Relaxed point defects in Cd2ZnO3 (Cmc21)

Each is one defect in a periodic cell, named by the atoms that it adds and removes. Nearby atoms may have rearranged, and its site needn't be the most stable one. Unless it was free, the lattice is the bulk crystal's, which may come from another functional.

O in place of one Zn atom (Cd24O37Zn11, charge -1, atomic moments summing to 0.9 μB), loosely relaxed in r2SCAN:
72
Lattice="10.5471 0 0 0 0 10.9116 5.2735 -9.1175 5.4558" pbc="T T T"
O 5.282 -0.861 0.762
Cd 3.559 -4.088 2.712
Zn 10.548 -4.045 2.737
Cd 8.937 -1.139 2.72
Zn 5.294 -0.988 2.735
Cd 7.083 -4.029 2.763
Cd 1.793 -1.139 2.786
O 8.964 -5.044 3.282
O 12.18 -4.977 3.268
O 3.738 -1.993 3.326
O 6.968 -1.88 3.254
O 5.329 -5.065 3.411
O 10.59 -2.257 3.522
Zn 10.493 -8.182 5.446
O 5.314 -6.933 5.403
Zn 5.309 -5.03 5.408
Cd 14.06 -8.025 5.486
Cd 8.833 -5.066 5.507
Cd 12.272 -4.967 5.489
Cd 3.582 -1.996 5.549
Zn 10.575 -2.02 5.483
Cd 7.044 -1.935 5.481
Cd 7.017 -8.151 5.671
O 12.104 -7.142 5.94
O 3.671 -4.141 6.018
O 6.93 -4.07 5.968
O 1.648 -1.064 5.988
O 8.97 -0.997 5.962
O 8.952 -7.172 6.061
O 10.532 -3.845 6.209
O 5.311 -0.824 6.215
O 14.341 -7.208 8.021
Cd 11.977 -6.978 8.142
Cd 6.993 -4.139 8.201
Zn 10.539 -3.962 8.173
Cd 1.764 -1.071 8.211
Zn 5.294 -1.02 8.173
Cd 8.861 -1.037 8.218
Cd 8.72 -7.146 8.292
Cd 3.679 -4.265 8.256
O 6.899 -8.174 8.644
O 3.689 -2.043 8.638
O 8.976 -4.998 8.695
O 12.164 -4.916 8.719
O 6.938 -1.956 8.683
O 10.529 -8.299 8.955
O 14.077 -8.146 8.982
O 10.556 -2.179 8.955
O 5.393 -5.209 9.067
Cd 6.863 -8.036 10.808
Zn 10.529 -8.14 10.924
Cd 8.831 -5.052 10.919
Cd 12.243 -4.991 10.945
Zn 10.564 -2.061 10.916
Cd 3.618 -2.045 10.854
Cd 7.011 -1.973 10.901
Zn 5.351 -5.123 10.978
Cd 14.144 -7.912 11.361
O 8.879 -7.189 11.389
O 3.658 -4.161 11.417
O 8.95 -1.046 11.439
O 12.111 -7.116 11.48
O 6.963 -4.071 11.473
O 1.684 -1.204 11.46
O 10.512 -3.864 11.686
O 5.391 -6.854 11.899
Cd 8.778 -7.164 13.613
Cd 12.162 -7.114 13.74
O 14.142 -8.001 14.046
Zn 5.354 -7.021 14.003
O 6.969 -8.121 14.266
O 10.487 -8.333 14.4

Cd in place of one O atom (Cd25O35Zn12, charge +2), relaxed in r2SCAN:
72
Lattice="10.5471 0 0 0 0 10.9116 5.2735 -9.1175 5.4558" pbc="T T T"
O 5.317 -0.835 0.823
Cd 3.511 -4.075 2.668
Cd 7.079 -4.025 2.659
Zn 10.59 -3.95 2.785
Zn 5.304 -1.012 2.78
Cd 8.899 -0.991 2.76
Cd 1.818 -0.859 2.81
O 5.306 -5.192 3.274
O 12.184 -4.992 3.305
O 8.96 -4.892 3.349
O 3.654 -1.976 3.28
O 6.966 -1.912 3.258
O 10.673 -2.104 3.465
Cd 13.975 -8.194 5.157
Zn 5.321 -5.035 5.221
Cd 6.964 -8.076 5.388
Zn 10.611 -2.101 5.436
Zn 10.608 -8.146 5.538
Cd 12.276 -5.067 5.536
Cd 3.612 -2.145 5.509
Cd 6.997 -2.006 5.481
Cd 8.84 -5.026 5.573
O 5.146 -6.928 5.828
O 8.97 -1.128 5.904
O 8.909 -7.214 5.958
O 6.87 -4.148 5.968
O 12.25 -7.202 6.093
O 3.723 -4.293 6.129
O 10.575 -3.89 6.237
O 1.695 -1.268 6.152
O 5.26 -0.877 6.234
Zn 4.384 -6.495 7.482
Cd 8.873 -1.158 8.126
Cd 8.687 -7.297 8.198
Cd 6.998 -4.113 8.195
Zn 10.532 -4.1 8.192
Zn 5.323 -0.943 8.202
Cd 12.173 -7.19 8.328
Cd 3.524 -3.941 8.354
Cd 1.688 -1.195 8.41
O 14.332 -7.906 8.713
O 8.91 -5.136 8.658
O 12.202 -5.022 8.697
O 6.921 -1.984 8.685
O 5.266 -5.374 8.849
O 3.714 -1.87 8.837
O 10.456 -8.316 8.983
O 10.495 -2.312 9.028
Cd 6.066 -7.534 9.241
Zn 10.553 -8.188 10.948
Zn 5.276 -5.082 10.907
Cd 8.866 -5.059 10.895
Cd 12.205 -5.006 10.926
Cd 6.99 -1.986 10.915
Zn 10.529 -2.078 10.997
Cd 14.096 -8.103 11.061
Cd 3.579 -1.942 11.061
O 12.183 -7.162 11.345
O 3.647 -4.141 11.339
O 6.912 -4.144 11.337
O 5.445 -6.992 11.453
O 1.609 -1.055 11.479
O 8.919 -1.069 11.45
Cd 7.32 -8.28 11.636
O 9.084 -7.102 11.644
O 10.528 -3.881 11.729
Zn 5.313 -7.023 13.547
Cd 12.248 -7.078 13.571
O 14.231 -8.058 13.861
Cd 8.986 -7.027 13.902
O 6.955 -8.046 14.013
O 10.673 -8.285 14.479

Cd in place of one O atom (Cd25O35Zn12, charge +4), loosely relaxed in r2SCAN:
72
Lattice="10.5471 0 0 0 0 10.9116 5.2735 -9.1175 5.4558" pbc="T T T"
O 5.341 -0.765 0.824
Cd 3.504 -4.126 2.556
Cd 7.068 -4.073 2.641
Zn 10.514 -3.96 2.702
Cd 8.851 -0.978 2.726
Zn 5.268 -1.069 2.77
Cd 1.771 -1.099 2.851
O 12.149 -4.977 3.174
O 6.94 -1.959 3.231
O 5.263 -5.246 3.314
O 8.939 -4.943 3.305
O 3.689 -2.096 3.31
O 10.529 -2.167 3.457
Zn 5.302 -4.702 5.116
Cd 7.24 -8.216 5.317
Cd 12.141 -4.991 5.355
Zn 10.559 -2.084 5.406
Cd 6.987 -1.977 5.446
Cd 8.818 -4.958 5.509
Cd 3.588 -2.087 5.524
Zn 10.644 -8.076 5.56
O 8.936 -1.136 5.921
O 8.969 -7.123 5.963
O 6.846 -4.137 6.005
O 1.66 -1.212 6.01
O 3.674 -4.349 6.09
O 12.351 -7.104 6.157
O 10.548 -3.855 6.225
O 5.266 -0.901 6.282
Cd 3.718 -6.253 7.197
Cd 8.883 -1.229 8.119
Cd 8.788 -7.106 8.185
Cd 6.972 -4.091 8.237
Zn 10.597 -4.056 8.17
Cd 1.658 -1.046 8.213
Zn 5.358 -0.882 8.248
Cd 12.01 -7.24 8.547
Cd 3.519 -3.738 8.517
O 12.29 -5.041 8.592
O 14.214 -7.909 8.679
O 8.94 -4.986 8.667
O 6.918 -1.952 8.74
O 5.168 -5.276 8.806
O 7.017 -8.121 8.92
O 3.666 -1.667 8.853
O 10.334 -8.421 9.021
O 10.593 -2.264 8.981
Zn 5.435 -7.188 9.162
Zn 5.25 -5.035 10.887
Cd 8.851 -5.049 10.889
Cd 12.174 -4.963 10.859
Zn 10.533 -2.043 10.936
Zn 10.457 -8.236 10.975
Cd 6.973 -2.015 10.964
Cd 14.037 -8.142 11.092
Cd 3.578 -1.858 11.081
Cd 7.219 -8.198 11.192
O 12.116 -7.151 11.184
O 3.611 -4.065 11.232
O 6.89 -4.154 11.341
O 5.33 -6.947 11.404
O 8.922 -1.03 11.413
O 1.573 -1.038 11.531
O 9.019 -7.108 11.598
O 10.513 -3.845 11.66
Cd 12.2 -7.038 13.411
Zn 5.298 -7.049 13.463
O 14.182 -8.052 13.809
Cd 8.955 -7.075 13.801
O 6.903 -7.97 14.084
O 10.726 -8.207 14.506
Cd 13.695 -8.34 15.883

Zn in place of one O atom (Cd24O35Zn13, charge +2), relaxed in r2SCAN:
72
Lattice="10.5471 0 0 0 0 10.9116 5.2735 -9.1175 5.4558" pbc="T T T"
O 5.266 -0.848 0.852
Zn 10.551 -4.027 2.776
Cd 1.755 -1.117 2.767
Zn 5.274 -1.058 2.821
Cd 8.794 -1.121 2.761
O 8.908 -4.972 3.289
O 12.193 -4.973 3.285
O 3.673 -2.091 3.355
O 6.872 -2.095 3.353
O 10.549 -2.202 3.502
Zn 5.277 -4.381 4.675
Zn 10.544 -8.151 5.52
Cd 8.779 -5.068 5.514
Cd 12.309 -5.069 5.51
Zn 10.549 -2.123 5.467
Cd 6.721 -7.914 5.556
Cd 14.371 -7.921 5.555
Cd 3.522 -2.085 5.594
Cd 7.026 -2.074 5.591
O 8.826 -7.241 5.938
O 12.264 -7.241 5.93
O 3.846 -4.357 6.032
O 6.694 -4.348 6.037
O 1.614 -1.2 6.095
O 8.939 -1.201 6.101
O 10.546 -3.955 6.175
O 5.27 -0.91 6.187
Zn 5.27 -5.812 6.688
Zn 10.55 -4.027 8.139
Cd 8.859 -7.214 8.168
Cd 12.257 -7.216 8.16
Zn 5.271 -0.944 8.151
Cd 1.648 -1.002 8.325
Cd 8.9 -1.009 8.332
Cd 3.469 -4.03 8.399
Cd 7.069 -4.033 8.397
O 5.267 -5.377 8.641
O 8.953 -5.067 8.638
O 12.141 -5.074 8.643
O 3.634 -1.903 8.655
O 6.908 -1.903 8.652
O 6.982 -8.131 8.862
O 14.122 -8.14 8.869
Zn 5.277 -7.327 8.932
O 10.558 -8.343 8.979
O 10.554 -2.277 9.008
Zn 10.554 -8.189 10.944
Zn 5.27 -5.092 10.861
Cd 8.932 -5.104 10.865
Cd 12.159 -5.107 10.872
Cd 3.535 -1.833 10.884
Cd 6.993 -1.836 10.881
Zn 10.543 -2.059 10.974
Cd 7.135 -8.202 11.115
Cd 13.964 -8.202 11.117
O 3.615 -4.09 11.067
O 6.928 -4.093 11.066
O 5.275 -6.968 11.409
O 1.595 -0.988 11.445
O 8.938 -0.998 11.437
O 8.981 -7.171 11.548
O 12.119 -7.171 11.56
O 10.544 -3.874 11.711
Cd 3.372 -4.037 13.29
Cd 7.179 -4.044 13.286
Zn 5.277 -7.018 13.468
Cd 8.846 -7.137 13.79
Cd 12.261 -7.14 13.801
O 5.274 -5.076 13.862
O 6.836 -7.958 14.179
O 14.268 -7.963 14.181
O 10.55 -8.317 14.466

Zn in place of one O atom (Cd24O35Zn13, charge +4), loosely relaxed in r2SCAN:
72
Lattice="10.5471 0 0 0 0 10.9116 5.2735 -9.1175 5.4558" pbc="T T T"
O 5.335 -0.765 0.83
Cd 3.601 -4.194 2.538
Zn 10.511 -3.947 2.643
Cd 7.082 -4.035 2.744
Cd 8.876 -0.905 2.702
Zn 5.247 -1.107 2.774
Cd 1.798 -1.165 2.879
O 12.172 -4.993 3.028
O 6.973 -1.884 3.244
O 8.975 -4.955 3.301
O 3.702 -2.174 3.354
O 10.496 -2.168 3.447
O 5.317 -5.241 3.451
Cd 13.711 -8.268 5.126
Cd 12.104 -4.96 5.185
Zn 5.296 -4.764 5.284
Cd 7.211 -8.271 5.373
Zn 10.543 -2.068 5.403
Zn 10.601 -8.077 5.545
Cd 8.833 -4.973 5.505
Cd 7.026 -1.928 5.463
Cd 3.584 -2.159 5.567
O 1.676 -1.191 5.936
O 8.966 -1.029 5.907
O 8.93 -7.13 5.968
O 6.886 -4.09 6.017
O 12.248 -7.027 6.148
O 3.628 -4.531 6.203
O 10.577 -3.85 6.204
O 5.25 -0.961 6.312
Zn 13.689 -6.116 7.254
Cd 8.929 -1.12 8.13
Cd 1.7 -1.04 8.149
Cd 8.738 -7.111 8.182
Zn 10.674 -4.062 8.151
Cd 7.118 -4.021 8.24
Zn 5.362 -0.905 8.28
O 14.138 -7.706 8.408
O 12.357 -5.108 8.584
Cd 3.674 -3.805 8.567
Cd 11.873 -7.305 8.669
Zn 5.395 -7.072 8.693
O 9.035 -5.016 8.683
O 6.901 -8.13 8.786
O 6.974 -1.9 8.759
O 3.668 -1.718 8.838
O 5.345 -5.191 8.88
O 10.623 -2.257 8.93
O 10.198 -8.491 9.067
Zn 5.363 -5.071 10.905
Cd 8.856 -5.07 10.911
Cd 12.228 -4.991 10.891
Zn 10.554 -2.056 10.886
Zn 10.375 -8.296 11.03
Cd 14.115 -8.037 10.957
Cd 6.998 -2.004 10.983
Cd 7.088 -8.153 11.061
O 12.095 -7.219 11.133
Cd 3.593 -1.895 11.068
O 3.675 -4.105 11.214
O 6.945 -4.123 11.444
O 8.961 -1.032 11.405
O 8.933 -7.151 11.58
O 5.314 -6.914 11.565
O 10.541 -3.863 11.604
O 1.596 -1.109 11.563
Cd 12.213 -7.114 13.391
Zn 5.304 -7.04 13.569
Cd 8.896 -7.089 13.788
O 14.179 -8.005 13.954
O 6.891 -8.007 14.157
O 10.685 -8.206 14.489

Zn in place of one O atom (Cd24O35Zn13, charge +3, atomic moments summing to 0.7 μB), relaxed in r2SCAN:
72
Lattice="10.5471 0 0 0 0 10.9116 5.2735 -9.1175 5.4558" pbc="T T T"
O 5.268 -0.84 0.858
Zn 10.552 -4.034 2.776
Cd 1.766 -1.141 2.8
Zn 5.272 -1.073 2.827
Cd 8.786 -1.142 2.794
O 8.912 -4.982 3.29
O 12.19 -4.982 3.29
O 3.685 -2.118 3.373
O 6.862 -2.116 3.367
O 10.549 -2.214 3.506
Zn 5.269 -4.333 4.623
Zn 10.544 -8.15 5.519
Cd 6.849 -8.009 5.519
Cd 14.241 -8.01 5.524
Cd 8.797 -5.051 5.51
Cd 12.294 -5.054 5.511
Zn 10.549 -2.119 5.466
Cd 3.524 -2.075 5.607
Cd 7.023 -2.069 5.601
O 8.849 -7.214 5.956
O 12.241 -7.216 5.957
O 3.852 -4.375 6.012
O 6.688 -4.371 6.011
O 1.614 -1.185 6.072
O 8.937 -1.186 6.076
O 10.548 -3.938 6.191
O 5.272 -0.918 6.204
Zn 5.272 -5.636 6.742
Cd 8.875 -7.206 8.185
Cd 12.226 -7.208 8.186
Zn 10.551 -4.016 8.152
Zn 5.269 -0.933 8.167
Cd 1.644 -1.002 8.295
Cd 8.903 -1.005 8.301
Cd 3.445 -4.01 8.443
Cd 7.1 -4.01 8.44
O 8.961 -5.064 8.645
O 12.136 -5.069 8.65
O 5.272 -5.357 8.678
O 3.63 -1.887 8.664
O 6.913 -1.886 8.661
O 6.97 -8.123 8.797
O 14.127 -8.126 8.8
Zn 5.275 -7.321 8.887
O 10.55 -8.363 8.991
O 10.551 -2.258 9.008
Zn 5.27 -5.095 10.881
Cd 8.938 -5.114 10.873
Cd 12.156 -5.117 10.878
Cd 3.547 -1.845 10.895
Cd 6.986 -1.85 10.894
Zn 10.551 -8.203 10.95
Zn 10.544 -2.076 10.975
Cd 7.125 -8.192 11.067
Cd 13.973 -8.192 11.067
O 3.611 -4.096 11.061
O 6.933 -4.098 11.061
O 5.274 -6.975 11.412
O 8.974 -7.187 11.535
O 12.126 -7.189 11.543
O 1.591 -1.022 11.478
O 8.945 -1.026 11.47
O 10.547 -3.883 11.714
Cd 7.192 -4.055 13.28
Cd 3.358 -4.05 13.279
Zn 5.276 -7.018 13.458
Cd 8.851 -7.137 13.768
Cd 12.257 -7.136 13.774
O 5.274 -5.078 13.834
O 6.83 -7.951 14.198
O 14.274 -7.954 14.204
O 10.553 -8.304 14.471
